Relaxed surfaces of As2GaIn (P-4m2)

Miller indices refer to the conventional cell with roughly a = 4.2 Å, c = 5.9 Å. A slab's termination, or an adsorbate's site, needn't be the most stable one. Unless it was free, the lattice is the bulk crystal's, which may come from another functional.

A (112) slab with H added as an adsorbate (8 As, 4 Ga, 1 H and 4 In atoms, net moment 1 μB), relaxed in r2SCAN with the first 8 atoms held:
17
Lattice="5.8737 0 0 0 8.3392 0 0 0 20.7604" pbc="T T F"
As 1.585 8.235 5.665
As 1.324 4.325 5.843
In 2.658 2.155 6.437
Ga 2.665 6.239 6.541
In 0.147 0.014 7.889
Ga 0.146 4.208 8.011
As 4.525 6.193 8.106
As 4.564 2.201 8.204
As 1.618 0.167 10.146
As 1.524 4.095 10.122
Ga 3.114 2.197 10.239
In 3.001 6.249 10.288
Ga 5.613 0.225 11.665
As 4.83 6.321 12.216
As 4.185 1.966 12.457
In 0.211 3.859 12.459
H 3.924 6.635 13.384

A (112) slab with H added as an adsorbate (8 As, 4 Ga, 1 H and 4 In atoms, net moment 1 μB), relaxed in r2SCAN with the first 8 atoms held:
17
Lattice="5.8737 0 0 0 8.3392 0 0 0 20.7604" pbc="T T F"
As 1.585 8.235 5.665
As 1.324 4.325 5.843
In 2.658 2.155 6.437
Ga 2.665 6.239 6.541
In 0.147 0.014 7.889
Ga 0.146 4.208 8.011
As 4.525 6.193 8.106
As 4.564 2.201 8.204
As 1.653 4.191 10.037
As 1.513 0.11 10.166
Ga 2.966 2.087 10.171
In 3.154 6.392 10.385
In 5.65 4.363 11.828
As 4.546 2.015 12.025
Ga 0.16 8.328 12.259
As 4.469 6.47 12.674
H 1.101 0.281 13.466

A (112) slab with H added as an adsorbate (8 As, 4 Ga, 1 H and 4 In atoms, net moment 1 μB), relaxed in r2SCAN with the first 8 atoms held:
17
Lattice="5.8737 0 0 0 8.3392 0 0 0 20.7604" pbc="T T F"
As 1.585 8.235 5.665
As 1.324 4.325 5.843
In 2.658 2.155 6.437
Ga 2.665 6.239 6.541
In 0.147 0.014 7.889
Ga 0.146 4.208 8.011
As 4.525 6.193 8.106
As 4.564 2.201 8.204
As 1.636 0.072 10.137
As 1.526 4.147 10.1
Ga 2.976 2.162 10.172
In 3.156 6.231 10.382
Ga 5.64 8.327 11.676
As 4.567 2.138 12.027
In 0.232 4.376 12.421
As 4.502 6.459 12.644
H 1.288 3.992 13.739

A (112) slab with H added as an adsorbate (8 As, 4 Ga, 1 H and 4 In atoms, net moment 1 μB), relaxed in r2SCAN with the first 8 atoms held:
17
Lattice="5.8737 0 0 0 8.3392 0 0 0 20.7604" pbc="T T F"
As 1.585 8.235 5.665
As 1.324 4.325 5.843
In 2.658 2.155 6.437
Ga 2.665 6.239 6.541
In 0.147 0.014 7.889
Ga 0.146 4.208 8.011
As 4.525 6.193 8.106
As 4.564 2.201 8.204
As 1.781 0.111 9.981
As 1.563 4.114 10.077
Ga 3.119 2.154 10.245
In 3.137 6.24 10.396
H 1.009 0.196 11.377
In 5.588 4.146 11.94
Ga 5.393 0.089 12.528
As 4.025 2.13 12.51
As 4.28 6.258 12.756

A (112) slab with H added as an adsorbate (8 As, 4 Ga, 1 H and 4 In atoms), relaxed in r2SCAN with the first 8 atoms held:
17
Lattice="5.8737 0 0 0 8.3392 0 0 0 20.7604" pbc="T T F"
As 1.585 8.235 5.665
As 1.324 4.325 5.843
In 2.658 2.155 6.437
Ga 2.665 6.239 6.541
In 0.147 0.014 7.889
Ga 0.146 4.208 8.011
As 4.525 6.193 8.106
As 4.564 2.201 8.204
As 1.755 4.148 9.938
As 1.587 0.143 10.14
Ga 3.152 2.104 10.265
In 3.171 6.365 10.427
H 0.858 3.949 11.163
Ga 5.644 0.145 11.751
As 4.175 1.894 12.473
As 4.398 6.681 12.725
In 5.478 4.235 12.911

A (112) slab (8 As, 4 Ga and 4 In atoms), relaxed in r2SCAN with the first 8 atoms held:
16
Lattice="5.8737 0 0 0 8.3392 0 0 0 20.7604" pbc="T T F"
As 1.585 8.235 5.665
As 1.324 4.325 5.843
In 2.658 2.155 6.437
Ga 2.665 6.239 6.541
In 0.147 0.014 7.889
Ga 0.146 4.208 8.011
As 4.525 6.193 8.106
As 4.564 2.201 8.204
As 1.63 4.154 10.052
As 1.587 0.159 10.153
Ga 3.079 2.146 10.243
In 3.089 6.344 10.373
Ga 5.601 0.115 11.715
In 5.592 4.204 11.812
As 4.259 2.035 12.405
As 4.53 6.458 12.597
